Relaxed structures: Fm-3m KCl(100) on Fm-3m PbS(100)

5 cells of KCl(100) on 5 of PbS(100), with [03-1] along [01-3]; the film is strained by −4.7% and −4.7% in the plane and +0.8% along its normal. The learned potential PET-MAD placed the film on the substrate, for up to three pairs of terminations. DFT then relaxed up to 6 Å on each side of the interface, with the rest of the substrate held and the rest of the film rigid, and the same atoms of each slab alone.

The interface (30 Cl, 30 K, 40 Pb and 40 S atoms), relaxed in r2SCAN+rVV10:
140
Lattice="4.2033 8.4066 0 -8.4066 4.2033 0 0 0 53.76" pbc="T T F"
Pb -2.097 2.104 6.933
Pb -6.3 6.307 6.933
Pb -2.097 6.307 6.933
Pb 2.106 6.307 6.933
Pb -2.097 10.511 6.933
S -8.4 4.211 6.979
S -4.197 4.211 6.979
S 0.006 4.211 6.979
S -4.197 8.414 6.979
S 0.006 8.414 6.979
S -2.096 2.099 9.71
S -6.3 6.302 9.71
S -2.096 6.302 9.71
S 2.107 6.302 9.71
S -2.096 10.505 9.71
Pb -4.201 4.201 9.754
Pb 0.003 4.201 9.754
Pb -4.201 8.404 9.754
Pb 0.003 8.404 9.754
Pb -4.201 12.607 9.754
S 0 0 12.863
Pb -2.102 2.102 12.863
S -4.203 4.203 12.863
S 0 4.203 12.863
Pb -6.305 6.305 12.863
Pb -2.102 6.305 12.863
Pb 2.102 6.305 12.863
S -4.203 8.407 12.863
S 0 8.407 12.863
Pb -2.102 10.508 12.863
Pb 0 0 15.835
S -2.102 2.102 15.835
Pb -4.203 4.203 15.835
Pb 0 4.203 15.835
S -6.305 6.305 15.835
S -2.102 6.305 15.835
S 2.102 6.305 15.835
Pb -4.203 8.407 15.835
Pb 0 8.407 15.835
S -2.102 10.508 15.835
S 0 0 18.807
Pb -2.102 2.102 18.807
S -4.203 4.203 18.807
S 0 4.203 18.807
Pb -6.305 6.305 18.807
Pb -2.102 6.305 18.807
Pb 2.102 6.305 18.807
S -4.203 8.407 18.807
S 0 8.407 18.807
Pb -2.102 10.508 18.807
Pb 0 0 21.779
S -2.102 2.102 21.779
Pb -4.203 4.203 21.779
Pb 0 4.203 21.779
S -6.305 6.305 21.779
S -2.102 6.305 21.779
S 2.102 6.305 21.779
Pb -4.203 8.407 21.779
Pb 0 8.407 21.779
S -2.102 10.508 21.779
S 0 4.192 24.837
Pb -2.097 10.496 24.838
Pb -2.088 2.109 24.872
S -4.215 4.192 24.915
Pb -6.319 6.314 24.866
Pb -2.085 6.282 24.877
Pb 2.083 6.283 24.872
S -4.195 8.397 24.923
S 0.001 8.406 24.921
S -4.201 12.589 24.917
S -2.073 2.087 27.666
Pb -0.003 4.187 27.714
Pb -4.293 4.25 27.686
S -6.301 6.322 27.666
S -2.113 6.262 27.666
S 2.071 6.304 27.668
Pb -4.124 8.366 27.688
Pb 0.053 8.485 27.697
S -2.103 10.492 27.678
Pb -4.239 12.52 27.678
Cl 0.037 4.062 30.932
K -2.071 10.368 31.028
K -0.405 1.135 31.104
K -2.888 4.498 31.073
Cl -5.835 4.878 31.097
K 0.475 6.988 31.062
K -5.441 7.822 31.084
Cl 0.848 9.929 31.119
Cl -4.986 10.796 31.133
Cl -2.497 7.45 31.157
Cl -0.384 1.126 34.227
K 0.035 4.058 34.213
Cl -2.895 4.473 34.215
K -5.842 4.886 34.216
Cl 0.458 6.985 34.217
K -2.49 7.427 34.237
Cl -5.443 7.835 34.223
K 0.865 9.932 34.223
Cl -2.066 10.362 34.245
K -5 10.783 34.231
K -0.388 1.11 37.374
Cl 0.032 4.053 37.374
K -2.91 4.473 37.374
Cl -5.852 4.893 37.374
K 0.453 6.995 37.374
Cl -2.489 7.415 37.374
K -5.432 7.835 37.374
Cl 0.873 9.937 37.374
K -2.069 10.357 37.374
Cl -5.011 10.778 37.374
Cl -0.388 1.11 40.52
K 0.032 4.053 40.52
Cl -2.91 4.473 40.52
K -5.852 4.893 40.52
Cl 0.453 6.995 40.52
K -2.489 7.415 40.52
Cl -5.432 7.835 40.52
K 0.873 9.937 40.52
Cl -2.069 10.357 40.52
K -5.011 10.778 40.52
K -0.378 1.116 43.671
Cl 0.041 4.058 43.671
K -2.9 4.478 43.671
Cl -5.844 4.898 43.671
K 0.463 7 43.671
Cl -2.481 7.42 43.671
K -5.422 7.841 43.671
Cl 0.882 9.942 43.671
K -2.059 10.363 43.671
Cl -5.003 10.783 43.671
Cl -0.383 1.113 46.824
K 0.037 4.055 46.798
Cl -2.905 4.476 46.824
K -5.848 4.896 46.798
Cl 0.457 6.998 46.824
K -2.485 7.418 46.798
Cl -5.427 7.838 46.824
K 0.878 9.94 46.798
Cl -2.065 10.36 46.824
K -5.007 10.781 46.798

The strained slab of Fm-3m KCl(100) alone (30 Cl and 30 K atoms), relaxed in r2SCAN+rVV10:
60
Lattice="4.2033 8.4066 0 -8.4066 4.2033 0 0 0 28.8" pbc="T T F"
Cl 0.038 4.055 6.526
K -2.904 4.476 6.547
Cl -5.847 4.896 6.524
K 0.458 6.999 6.548
Cl -2.485 7.419 6.527
Cl 0.879 9.94 6.523
K -2.063 10.361 6.544
Cl -5.005 10.781 6.528
K -0.382 1.113 6.562
K -5.427 7.84 6.555
Cl -0.386 1.108 9.684
K 0.035 4.051 9.672
Cl -2.908 4.471 9.677
K -5.848 4.891 9.675
Cl 0.455 6.993 9.678
K -2.487 7.414 9.681
Cl -5.43 7.833 9.68
K 0.875 9.934 9.677
Cl -2.067 10.356 9.675
K -5.008 10.775 9.68
K -0.391 1.107 12.828
Cl 0.029 4.049 12.828
K -2.913 4.469 12.828
Cl -5.855 4.89 12.828
K 0.45 6.991 12.828
Cl -2.493 7.412 12.828
K -5.435 7.832 12.828
Cl 0.87 9.934 12.828
K -2.072 10.354 12.828
Cl -5.015 10.774 12.828
Cl -0.391 1.107 15.974
K 0.029 4.049 15.974
Cl -2.913 4.469 15.974
K -5.855 4.89 15.974
Cl 0.45 6.991 15.974
K -2.493 7.412 15.974
Cl -5.435 7.832 15.974
K 0.87 9.934 15.974
Cl -2.072 10.354 15.974
K -5.015 10.774 15.974
K -0.381 1.112 19.124
Cl 0.038 4.054 19.124
K -2.903 4.475 19.124
Cl -5.847 4.894 19.124
K 0.459 6.997 19.124
Cl -2.484 7.417 19.124
K -5.425 7.837 19.124
Cl 0.878 9.938 19.124
K -2.063 10.359 19.124
Cl -5.006 10.779 19.124
Cl -0.387 1.109 22.277
K 0.034 4.052 22.252
Cl -2.909 4.472 22.277
K -5.851 4.892 22.252
Cl 0.454 6.994 22.277
K -2.488 7.414 22.252
Cl -5.431 7.835 22.277
K 0.874 9.936 22.252
Cl -2.068 10.357 22.277
K -5.01 10.777 22.252
